Relaxed structures: Li2SrCrO4

In Li2SrCrO4, every Sr atom was replaced by Ba or Pb. Each began in the structure of Li2SrCrO4, and the atoms and the lattice relaxed within its symmetry.

Li2SrCrO4 (I-42m), spin-polarized, relaxed in PBEsol (our DFT code):
{"group": "I-42m", "cell": {"a": 5.265, "c": 6.661}, "sites": [["Cr", "2b", 0, 0, 0.5], ["Li", "4d", 0, 0.5, 0.25], ["O", "8i", 0.1944, 0.1944, 0.3463], ["Sr", "2a", 0, 0, 0]]}

Li2SrCrO4 (I-42m), spin-polarized, relaxed in r2SCAN (our DFT code):
{"group": "I-42m", "cell": {"a": 5.28, "c": 6.725}, "sites": [["Cr", "2b", 0, 0, 0.5], ["Li", "4d", 0, 0.5, 0.25], ["O", "8i", 0.1938, 0.1938, 0.3468], ["Sr", "2a", 0, 0, 0]]}

Li2SrCrO4 (I-42m), spin-polarized, relaxed in AM05+U (VASP):
{"group": "I-42m", "cell": {"a": 5.3, "c": 6.751}, "sites": [["Cr", "2b", 0, 0, 0.5], ["Li", "4d", 0, 0.5, 0.25], ["O", "8i", 0.1955, 0.1955, 0.3462], ["Sr", "2a", 0, 0, 0]]}

Li2SrCrO4 (I-42m), spin-polarized, relaxed in OFR2 (VASP):
{"group": "I-42m", "cell": {"a": 5.275, "c": 6.674}, "sites": [["Cr", "2b", 0, 0, 0.5], ["Li", "4d", 0, 0.5, 0.25], ["O", "8i", 0.195, 0.195, 0.3448], ["Sr", "2a", 0, 0, 0]]}

Li2SrCrO4 (I-42m), spin-polarized, relaxed in LC-ωPBE (our DFT code):
{"group": "I-42m", "cell": {"a": 5.273, "c": 6.726}, "sites": [["Cr", "2b", 0, 0, 0.5], ["Li", "4d", 0, 0.5, 0.25], ["O", "8i", 0.1924, 0.1924, 0.3486], ["Sr", "2a", 0, 0, 0]]}

Li2BaCrO4 (I-42m), spin-polarized, relaxed in PBEsol (our DFT code):
{"group": "I-42m", "cell": {"a": 5.374, "c": 7.045}, "sites": [["Ba", "2a", 0, 0, 0], ["Cr", "2b", 0, 0, 0.5], ["Li", "4d", 0, 0.5, 0.25], ["O", "8i", 0.187, 0.187, 0.3491]]}

Li2BaCrO4 (I-42m), spin-polarized, relaxed in r2SCAN (our DFT code):
{"group": "I-42m", "cell": {"a": 5.399, "c": 7.128}, "sites": [["Ba", "2a", 0, 0, 0], ["Cr", "2b", 0, 0, 0.5], ["Li", "4d", 0, 0.5, 0.25], ["O", "8i", 0.1862, 0.1862, 0.35]]}

Li2BaCrO4 (I-42m), spin-polarized, relaxed in AM05+U (VASP):
{"group": "I-42m", "cell": {"a": 5.408, "c": 7.111}, "sites": [["Ba", "2a", 0, 0, 0], ["Cr", "2b", 0, 0, 0.5], ["Li", "4d", 0, 0.5, 0.25], ["O", "8i", 0.1885, 0.1885, 0.3489]]}

Li2BaCrO4 (I-42m), spin-polarized, relaxed in OFR2 (VASP):
{"group": "I-42m", "cell": {"a": 5.374, "c": 7.077}, "sites": [["Ba", "2a", 0, 0, 0], ["Cr", "2b", 0, 0, 0.5], ["Li", "4d", 0, 0.5, 0.25], ["O", "8i", 0.1879, 0.1879, 0.3479]]}

Li2BaCrO4 (I-42m), spin-polarized, relaxed in LC-ωPBE (our DFT code):
{"group": "I-42m", "cell": {"a": 5.394, "c": 7.096}, "sites": [["Ba", "2a", 0, 0, 0], ["Cr", "2b", 0, 0, 0.5], ["Li", "4d", 0, 0.5, 0.25], ["O", "8i", 0.1851, 0.1851, 0.3514]]}

Li2PbCrO4 (I-42m), spin-polarized, relaxed in PBEsol (our DFT code):
{"group": "I-42m", "cell": {"a": 5.261, "c": 6.897}, "sites": [["Cr", "2b", 0, 0, 0.5], ["Li", "4d", 0, 0.5, 0.25], ["O", "8i", 0.1919, 0.1919, 0.3483], ["Pb", "2a", 0, 0, 0]]}

Li2PbCrO4 (I-42m), spin-polarized, relaxed in r2SCAN (our DFT code):
{"group": "I-42m", "cell": {"a": 5.271, "c": 6.955}, "sites": [["Cr", "2b", 0, 0, 0.5], ["Li", "4d", 0, 0.5, 0.25], ["O", "8i", 0.1923, 0.1923, 0.3494], ["Pb", "2a", 0, 0, 0]]}

Li2PbCrO4 (I-42m), spin-polarized, relaxed in AM05+U (VASP):
{"group": "I-42m", "cell": {"a": 5.294, "c": 6.884}, "sites": [["Cr", "2b", 0, 0, 0.5], ["Li", "4d", 0, 0.5, 0.25], ["O", "8i", 0.1944, 0.1944, 0.3472], ["Pb", "2a", 0, 0, 0]]}

Li2PbCrO4 (I-42m), spin-polarized, relaxed in OFR2 (VASP):
{"group": "I-42m", "cell": {"a": 5.264, "c": 6.889}, "sites": [["Cr", "2b", 0, 0, 0.5], ["Li", "4d", 0, 0.5, 0.25], ["O", "8i", 0.1935, 0.1935, 0.3471], ["Pb", "2a", 0, 0, 0]]}

Li2PbCrO4 (I-42m), spin-polarized, relaxed in LC-ωPBE (our DFT code):
{"group": "I-42m", "cell": {"a": 5.272, "c": 6.889}, "sites": [["Cr", "2b", 0, 0, 0.5], ["Li", "4d", 0, 0.5, 0.25], ["O", "8i", 0.1914, 0.1914, 0.3505], ["Pb", "2a", 0, 0, 0]]}

Li2BaCrO4 (I-42m), held on the lattice of Li2SrCrO4, spin-polarized, relaxed in HSE06 (our DFT code):
{"group": "I-42m", "cell": {"a": 5.265, "c": 6.774}, "sites": [["Ba", "2a", 0, 0, 0], ["Cr", "2b", 0, 0, 0.5], ["Li", "4d", 0, 0.5, 0.25], ["O", "8i", 0.1886, 0.1886, 0.3453]]}

Li2BaCrO4 (I-42m), held on the lattice of Li2SrCrO4, spin-polarized, relaxed in PBEsol (our DFT code):
{"group": "I-42m", "cell": {"a": 5.265, "c": 6.661}, "sites": [["Ba", "2a", 0, 0, 0], ["Cr", "2b", 0, 0, 0.5], ["Li", "4d", 0, 0.5, 0.25], ["O", "8i", 0.19, 0.19, 0.3433]]}

Li2BaCrO4 (I-42m), held on the lattice of Li2SrCrO4, spin-polarized, relaxed in r2SCAN (our DFT code):
{"group": "I-42m", "cell": {"a": 5.28, "c": 6.725}, "sites": [["Ba", "2a", 0, 0, 0], ["Cr", "2b", 0, 0, 0.5], ["Li", "4d", 0, 0.5, 0.25], ["O", "8i", 0.1893, 0.1893, 0.3438]]}

Li2BaCrO4 (I-42m), held on the lattice of Li2SrCrO4, spin-polarized, relaxed in AM05+U (VASP):
{"group": "I-42m", "cell": {"a": 5.3, "c": 6.751}, "sites": [["Ba", "2a", 0, 0, 0], ["Cr", "2b", 0, 0, 0.5], ["Li", "4d", 0, 0.5, 0.25], ["O", "8i", 0.191, 0.191, 0.3429]]}

Li2BaCrO4 (I-42m), held on the lattice of Li2SrCrO4, spin-polarized, relaxed in OFR2 (VASP):
{"group": "I-42m", "cell": {"a": 5.275, "c": 6.674}, "sites": [["Ba", "2a", 0, 0, 0], ["Cr", "2b", 0, 0, 0.5], ["Li", "4d", 0, 0.5, 0.25], ["O", "8i", 0.191, 0.191, 0.3421]]}

Li2BaCrO4 (I-42m), held on the lattice of Li2SrCrO4, spin-polarized, relaxed in LC-ωPBE (our DFT code):
{"group": "I-42m", "cell": {"a": 5.274, "c": 6.724}, "sites": [["Ba", "2a", 0, 0, 0], ["Cr", "2b", 0, 0, 0.5], ["Li", "4d", 0, 0.5, 0.25], ["O", "8i", 0.1879, 0.1879, 0.3452]]}
